Relaxed structures from a DFT study of MoO((CH3)3CN) adsorbed on Mo(111)

They can include metastable forms and reference structures, such as a clean host or a free molecule. Learned potentials proposed many of the starting structures, and made any amorphous part.

A slab (C4H9Mo85NO), relaxed in rev-vdW-DF2 with the first 42 atoms held:
100
Lattice="11.7814 0 0 -5.8907 10.203 0 0 0 27.5" pbc="T T F"
Mo 9.257 0.486 6
Mo 1.683 1.943 6
Mo 5.891 3.401 6
Mo -1.683 4.859 6
Mo 2.525 6.316 6
Mo 6.732 7.774 6
Mo -0.841 9.231 6
Mo 6.732 0.972 6.909
Mo -0.841 2.429 6.909
Mo 3.366 3.887 6.909
Mo 7.574 5.344 6.909
Mo 0 6.802 6.909
Mo 4.208 8.26 6.909
Mo -3.366 9.717 6.909
Mo 0 0 7.818
Mo 4.208 1.458 7.818
Mo 8.415 2.915 7.818
Mo 0.842 4.373 7.818
Mo 5.049 5.83 7.818
Mo -2.525 7.288 7.818
Mo 1.683 8.745 7.818
Mo 9.257 0.486 8.727
Mo 1.683 1.943 8.727
Mo 5.891 3.401 8.727
Mo -1.683 4.859 8.727
Mo 2.525 6.316 8.727
Mo 6.732 7.774 8.727
Mo -0.841 9.231 8.727
Mo 6.732 0.972 9.636
Mo -0.841 2.429 9.636
Mo 3.366 3.887 9.636
Mo 7.574 5.344 9.636
Mo 0 6.802 9.636
Mo 4.208 8.26 9.636
Mo -3.366 9.717 9.636
Mo 0 0 10.545
Mo 4.208 1.458 10.545
Mo 8.415 2.915 10.545
Mo 0.842 4.373 10.545
Mo 5.049 5.83 10.545
Mo -2.525 7.288 10.545
Mo 1.683 8.745 10.545
Mo 1.673 1.949 11.448
Mo 9.256 0.488 11.469
Mo 5.896 3.402 11.461
Mo -1.679 4.858 11.474
Mo 2.523 6.313 11.465
Mo 6.732 7.779 11.467
Mo -0.846 9.229 11.468
Mo 6.738 0.969 12.386
Mo -0.85 2.435 12.381
Mo 3.367 3.882 12.394
Mo 7.58 5.336 12.393
Mo -0.008 6.801 12.396
Mo 4.206 8.256 12.39
Mo -3.366 9.711 12.404
Mo -0.011 0.017 13.299
Mo 4.214 1.453 13.271
Mo 8.428 2.915 13.296
Mo 0.827 4.353 13.309
Mo 5.048 5.822 13.28
Mo -2.544 7.294 13.298
Mo 1.673 8.746 13.293
Mo 1.697 1.924 14.203
Mo 9.257 0.486 14.253
Mo 5.891 3.373 14.252
Mo -1.67 4.85 14.302
Mo 2.504 6.311 14.256
Mo 6.707 7.764 14.271
Mo -0.849 9.251 14.274
Mo 6.745 0.967 15.022
Mo 3.393 3.91 15.018
Mo 7.563 5.327 15.022
Mo -0.026 6.833 15.021
Mo 4.188 8.245 15.011
Mo -0.901 2.43 15.138
Mo -3.371 9.709 15.067
Mo 5.045 5.828 15.743
Mo 1.666 8.732 15.742
Mo 8.322 2.942 15.816
Mo 0.888 4.42 15.798
Mo -2.559 7.282 15.752
Mo 5.843 10.164 15.812
Mo 4.258 1.49 15.873
Mo 1.653 1.989 16.744
N -0.323 1.63 17.082
H 8.797 1.593 17.591
O 3.337 1.849 17.587
H 9.44 3.332 17.804
C 9.38 2.301 18.23
C -0.979 1.753 18.408
H 4.282 9.868 18.418
H -0.123 3.717 18.834
C 10.74 0.363 19.057
H 8.84 2.383 19.186
H 5.865 10.162 19.194
C -0.179 2.718 19.297
H 0.848 2.347 19.458
H 10.25 0.408 20.042
H -0.65 2.823 20.286

A slab (C4H9Mo85NO), relaxed in rev-vdW-DF2 with the first 42 atoms held:
100
Lattice="11.7814 0 0 -5.8907 10.203 0 0 0 27.5" pbc="T T F"
Mo 9.257 0.486 6
Mo 1.683 1.943 6
Mo 5.891 3.401 6
Mo -1.683 4.859 6
Mo 2.525 6.316 6
Mo 6.732 7.774 6
Mo -0.841 9.231 6
Mo 6.732 0.972 6.909
Mo -0.841 2.429 6.909
Mo 3.366 3.887 6.909
Mo 7.574 5.344 6.909
Mo 0 6.802 6.909
Mo 4.208 8.26 6.909
Mo -3.366 9.717 6.909
Mo 0 0 7.818
Mo 4.208 1.458 7.818
Mo 8.415 2.915 7.818
Mo 0.842 4.373 7.818
Mo 5.049 5.83 7.818
Mo -2.525 7.288 7.818
Mo 1.683 8.745 7.818
Mo 9.257 0.486 8.727
Mo 1.683 1.943 8.727
Mo 5.891 3.401 8.727
Mo -1.683 4.859 8.727
Mo 2.525 6.316 8.727
Mo 6.732 7.774 8.727
Mo -0.841 9.231 8.727
Mo 6.732 0.972 9.636
Mo -0.841 2.429 9.636
Mo 3.366 3.887 9.636
Mo 7.574 5.344 9.636
Mo 0 6.802 9.636
Mo 4.208 8.26 9.636
Mo -3.366 9.717 9.636
Mo 0 0 10.545
Mo 4.208 1.458 10.545
Mo 8.415 2.915 10.545
Mo 0.842 4.373 10.545
Mo 5.049 5.83 10.545
Mo -2.525 7.288 10.545
Mo 1.683 8.745 10.545
Mo 6.739 7.77 11.443
Mo 9.261 0.487 11.464
Mo 1.684 1.941 11.469
Mo 5.894 3.405 11.469
Mo -1.689 4.861 11.47
Mo 2.531 6.321 11.463
Mo -0.843 9.228 11.469
Mo 6.722 0.966 12.385
Mo -0.847 2.433 12.388
Mo 3.36 3.883 12.386
Mo 7.585 5.339 12.409
Mo 0.006 6.798 12.385
Mo 4.208 8.257 12.395
Mo -3.357 9.713 12.379
Mo 0.016 0 13.302
Mo 4.192 1.442 13.29
Mo 8.401 2.912 13.296
Mo 0.835 4.375 13.288
Mo 5.057 5.822 13.304
Mo -2.536 7.295 13.3
Mo 1.696 8.76 13.294
Mo 1.674 1.935 14.245
Mo 5.871 3.396 14.248
Mo 6.735 7.778 14.194
Mo 9.252 0.504 14.258
Mo -1.715 4.892 14.297
Mo 2.493 6.322 14.259
Mo -0.869 9.217 14.286
Mo 6.702 0.981 15.018
Mo -0.853 2.436 15.007
Mo 3.336 3.874 15.012
Mo 0.046 6.804 15.02
Mo 4.196 8.265 15.068
Mo -3.344 9.785 15.136
Mo 7.562 5.24 15.153
Mo 0.823 4.375 15.738
Mo 11.753 0.034 15.823
Mo 4.254 1.515 15.816
Mo 8.422 2.837 15.777
Mo 4.961 5.804 15.8
Mo -2.412 7.263 15.787
Mo 1.694 8.772 15.756
Mo 6.916 7.729 16.653
O 6.62 5.812 17.008
N -4.352 9.647 17.094
H 2.837 1.786 17.585
H 4.018 0.364 17.821
C 3.151 0.932 18.235
H 0.474 1.575 18.381
C -3.93 10.181 18.412
H -2.671 8.458 18.884
C 0.782 0.741 19.035
H 11.701 0.068 19.167
H 3.483 1.367 19.191
C -3.509 9.022 19.327
H -4.351 8.326 19.488
H 1.052 1.153 20.019
H -3.191 9.393 20.314

A slab (C4H9Mo85NO), relaxed in rev-vdW-DF2 with the first 42 atoms held:
100
Lattice="11.7814 0 0 -5.8907 10.203 0 0 0 27.5" pbc="T T F"
Mo 9.257 0.486 6
Mo 1.683 1.943 6
Mo 5.891 3.401 6
Mo -1.683 4.859 6
Mo 2.525 6.316 6
Mo 6.732 7.774 6
Mo -0.841 9.231 6
Mo 6.732 0.972 6.909
Mo -0.841 2.429 6.909
Mo 3.366 3.887 6.909
Mo 7.574 5.344 6.909
Mo 0 6.802 6.909
Mo 4.208 8.26 6.909
Mo -3.366 9.717 6.909
Mo 0 0 7.818
Mo 4.208 1.458 7.818
Mo 8.415 2.915 7.818
Mo 0.842 4.373 7.818
Mo 5.049 5.83 7.818
Mo -2.525 7.288 7.818
Mo 1.683 8.745 7.818
Mo 9.257 0.486 8.727
Mo 1.683 1.943 8.727
Mo 5.891 3.401 8.727
Mo -1.683 4.859 8.727
Mo 2.525 6.316 8.727
Mo 6.732 7.774 8.727
Mo -0.841 9.231 8.727
Mo 6.732 0.972 9.636
Mo -0.841 2.429 9.636
Mo 3.366 3.887 9.636
Mo 7.574 5.344 9.636
Mo 0 6.802 9.636
Mo 4.208 8.26 9.636
Mo -3.366 9.717 9.636
Mo 0 0 10.545
Mo 4.208 1.458 10.545
Mo 8.415 2.915 10.545
Mo 0.842 4.373 10.545
Mo 5.049 5.83 10.545
Mo -2.525 7.288 10.545
Mo 1.683 8.745 10.545
Mo -1.693 4.864 11.448
Mo 9.256 0.492 11.467
Mo 1.678 1.941 11.468
Mo 5.89 3.403 11.469
Mo 2.53 6.318 11.461
Mo 6.736 7.773 11.474
Mo -0.843 9.228 11.465
Mo 6.731 0.969 12.39
Mo -0.841 2.423 12.404
Mo 3.372 3.885 12.386
Mo 7.565 5.351 12.381
Mo 0.001 6.797 12.394
Mo 4.214 8.251 12.393
Mo -3.374 9.716 12.396
Mo 11.762 0.007 13.298
Mo 4.197 1.458 13.293
Mo 8.404 2.933 13.298
Mo 0.848 4.369 13.271
Mo 5.062 5.831 13.296
Mo -2.539 7.268 13.309
Mo 1.682 8.737 13.28
Mo -1.668 4.84 14.203
Mo 9.232 0.476 14.271
Mo 1.676 1.964 14.275
Mo 5.891 3.402 14.253
Mo 2.525 6.288 14.252
Mo 6.746 7.765 14.302
Mo -0.862 9.227 14.256
Mo 6.713 0.957 15.01
Mo 3.379 3.883 15.022
Mo 0.027 6.825 15.018
Mo 4.197 8.243 15.022
Mo -3.392 9.749 15.021
Mo -0.846 2.421 15.067
Mo 7.515 5.345 15.138
Mo 4.191 1.445 15.742
Mo 1.679 8.743 15.743
Mo 8.369 2.876 15.811
Mo 4.957 5.859 15.817
Mo -2.477 7.335 15.798
Mo 5.856 10.198 15.752
Mo 0.892 4.405 15.873
Mo -1.712 4.905 16.744
N 8.094 4.541 17.082
H 5.427 4.529 17.603
O -0.029 4.765 17.587
H 6.098 6.258 17.805
C 6.025 5.231 18.236
H 6.777 2.582 18.398
C 7.439 4.66 18.409
H -3.458 6.607 18.858
C 7.354 3.264 19.044
H 8.363 2.843 19.177
H 5.49 5.324 19.194
C 8.254 5.603 19.308
H -2.506 5.215 19.463
H 6.865 3.307 20.03
H 7.785 5.704 20.3

A slab (C4H9Mo85NO), relaxed in rev-vdW-DF2 with the first 42 atoms held:
100
Lattice="11.7814 0 0 -5.8907 10.203 0 0 0 27.5" pbc="T T F"
Mo 9.257 0.486 6
Mo 1.683 1.943 6
Mo 5.891 3.401 6
Mo -1.683 4.859 6
Mo 2.525 6.316 6
Mo 6.732 7.774 6
Mo -0.841 9.231 6
Mo 6.732 0.972 6.909
Mo -0.841 2.429 6.909
Mo 3.366 3.887 6.909
Mo 7.574 5.344 6.909
Mo 0 6.802 6.909
Mo 4.208 8.26 6.909
Mo -3.366 9.717 6.909
Mo 0 0 7.818
Mo 4.208 1.458 7.818
Mo 8.415 2.915 7.818
Mo 0.842 4.373 7.818
Mo 5.049 5.83 7.818
Mo -2.525 7.288 7.818
Mo 1.683 8.745 7.818
Mo 9.257 0.486 8.727
Mo 1.683 1.943 8.727
Mo 5.891 3.401 8.727
Mo -1.683 4.859 8.727
Mo 2.525 6.316 8.727
Mo 6.732 7.774 8.727
Mo -0.841 9.231 8.727
Mo 6.732 0.972 9.636
Mo -0.841 2.429 9.636
Mo 3.366 3.887 9.636
Mo 7.574 5.344 9.636
Mo 0 6.802 9.636
Mo 4.208 8.26 9.636
Mo -3.366 9.717 9.636
Mo 0 0 10.545
Mo 4.208 1.458 10.545
Mo 8.415 2.915 10.545
Mo 0.842 4.373 10.545
Mo 5.049 5.83 10.545
Mo -2.525 7.288 10.545
Mo 1.683 8.745 10.545
Mo -1.691 4.856 11.445
Mo 9.254 0.488 11.47
Mo 1.681 1.946 11.471
Mo 5.893 3.405 11.469
Mo 2.523 6.312 11.465
Mo 6.734 7.771 11.471
Mo -0.842 9.223 11.464
Mo 6.726 0.961 12.386
Mo -0.847 2.415 12.38
Mo 3.374 3.885 12.39
Mo 7.562 5.331 12.406
Mo -0.002 6.795 12.395
Mo 4.208 8.265 12.386
Mo -3.367 9.717 12.383
Mo 11.769 0.013 13.292
Mo 4.208 1.456 13.287
Mo 8.419 2.913 13.298
Mo 0.827 4.354 13.303
Mo 5.05 5.836 13.298
Mo -2.539 7.279 13.307
Mo 1.683 8.723 13.292
Mo 1.675 1.95 14.245
Mo -1.687 4.84 14.194
Mo 6.731 7.785 14.247
Mo 9.254 0.511 14.29
Mo 5.93 3.409 14.298
Mo 2.536 6.306 14.254
Mo -0.831 9.241 14.258
Mo 6.701 0.918 15.02
Mo 3.367 3.884 15.009
Mo 4.221 8.27 15.021
Mo -3.369 9.744 15.011
Mo -0.796 2.366 15.141
Mo 0.004 6.799 15.071
Mo 7.481 5.401 15.155
Mo 4.209 1.46 15.737
Mo 8.321 2.822 15.785
Mo 0.877 4.376 15.829
Mo 4.969 5.857 15.779
Mo -2.52 7.365 15.8
Mo 1.691 8.716 15.759
Mo 5.908 10.124 15.819
Mo -1.824 4.704 16.651
O -3.333 5.923 17.009
N -0.413 3.307 17.098
H 0.96 1.016 17.599
H 10.918 0.707 17.83
C 0.062 1.171 18.247
C -0.171 2.679 18.419
H 1.955 3.168 18.404
H 9.487 2.446 18.876
C 1.074 3.32 19.05
H 0.269 0.668 19.203
H 0.923 4.403 19.178
C -1.392 2.894 19.326
H -1.577 3.97 19.485
H 1.287 2.88 20.037
H -1.237 2.434 20.314

A slab (C4H9Mo85NO), relaxed in rev-vdW-DF2 with the first 42 atoms held:
100
Lattice="11.7814 0 0 -5.8907 10.203 0 0 0 27.5" pbc="T T F"
Mo 9.257 0.486 6
Mo 1.683 1.943 6
Mo 5.891 3.401 6
Mo -1.683 4.859 6
Mo 2.525 6.316 6
Mo 6.732 7.774 6
Mo -0.841 9.231 6
Mo 6.732 0.972 6.909
Mo -0.841 2.429 6.909
Mo 3.366 3.887 6.909
Mo 7.574 5.344 6.909
Mo 0 6.802 6.909
Mo 4.208 8.26 6.909
Mo -3.366 9.717 6.909
Mo 0 0 7.818
Mo 4.208 1.458 7.818
Mo 8.415 2.915 7.818
Mo 0.842 4.373 7.818
Mo 5.049 5.83 7.818
Mo -2.525 7.288 7.818
Mo 1.683 8.745 7.818
Mo 9.257 0.486 8.727
Mo 1.683 1.943 8.727
Mo 5.891 3.401 8.727
Mo -1.683 4.859 8.727
Mo 2.525 6.316 8.727
Mo 6.732 7.774 8.727
Mo -0.841 9.231 8.727
Mo 6.732 0.972 9.636
Mo -0.841 2.429 9.636
Mo 3.366 3.887 9.636
Mo 7.574 5.344 9.636
Mo 0 6.802 9.636
Mo 4.208 8.26 9.636
Mo -3.366 9.717 9.636
Mo 0 0 10.545
Mo 4.208 1.458 10.545
Mo 8.415 2.915 10.545
Mo 0.842 4.373 10.545
Mo 5.049 5.83 10.545
Mo -2.525 7.288 10.545
Mo 1.683 8.745 10.545
Mo -1.693 4.858 11.448
Mo 9.252 0.488 11.463
Mo 1.688 1.942 11.468
Mo 5.893 3.408 11.473
Mo 2.524 6.317 11.462
Mo 6.731 7.77 11.468
Mo -0.841 9.228 11.468
Mo 6.726 0.969 12.394
Mo -0.837 2.425 12.395
Mo 3.376 3.886 12.395
Mo 7.562 5.335 12.382
Mo -0.006 6.8 12.402
Mo 4.204 8.251 12.388
Mo -3.363 9.716 12.39
Mo 11.768 0.001 13.285
Mo 4.204 1.469 13.291
Mo 8.409 2.933 13.306
Mo 0.848 4.368 13.272
Mo 5.055 5.828 13.298
Mo -2.542 7.271 13.298
Mo 1.674 8.727 13.291
Mo -1.668 4.859 14.207
Mo 6.731 7.775 14.249
Mo 9.231 0.487 14.258
Mo 1.679 1.972 14.268
Mo 5.912 3.411 14.308
Mo 2.516 6.283 14.261
Mo -0.848 9.245 14.274
Mo 6.708 0.946 15.021
Mo -0.835 2.387 15.025
Mo 3.375 3.892 15.037
Mo 4.195 8.25 15.011
Mo -3.382 9.736 15.006
Mo 7.518 5.366 15.142
Mo 0.001 6.796 15.056
Mo 4.199 1.451 15.741
Mo 5.857 10.198 15.74
Mo 8.435 2.843 15.799
Mo 4.955 5.869 15.816
Mo -2.556 7.343 15.802
Mo 1.674 8.735 15.75
Mo 0.873 4.331 15.879
Mo -1.739 4.815 16.747
N 8.36 5.908 17.083
O -0.124 4.31 17.586
H 5.898 6.931 17.604
H 5.865 5.081 17.823
C 6.189 6.061 18.244
C 7.715 6.058 18.411
H -3.896 8.233 18.38
H 7.803 3.926 18.882
C -3.616 7.388 19.032
H 5.664 6.186 19.204
H -2.522 7.4 19.16
C 8.118 4.887 19.32
H -2.57 4.864 19.471
H -4.081 7.542 20.018
H 7.652 4.981 20.313
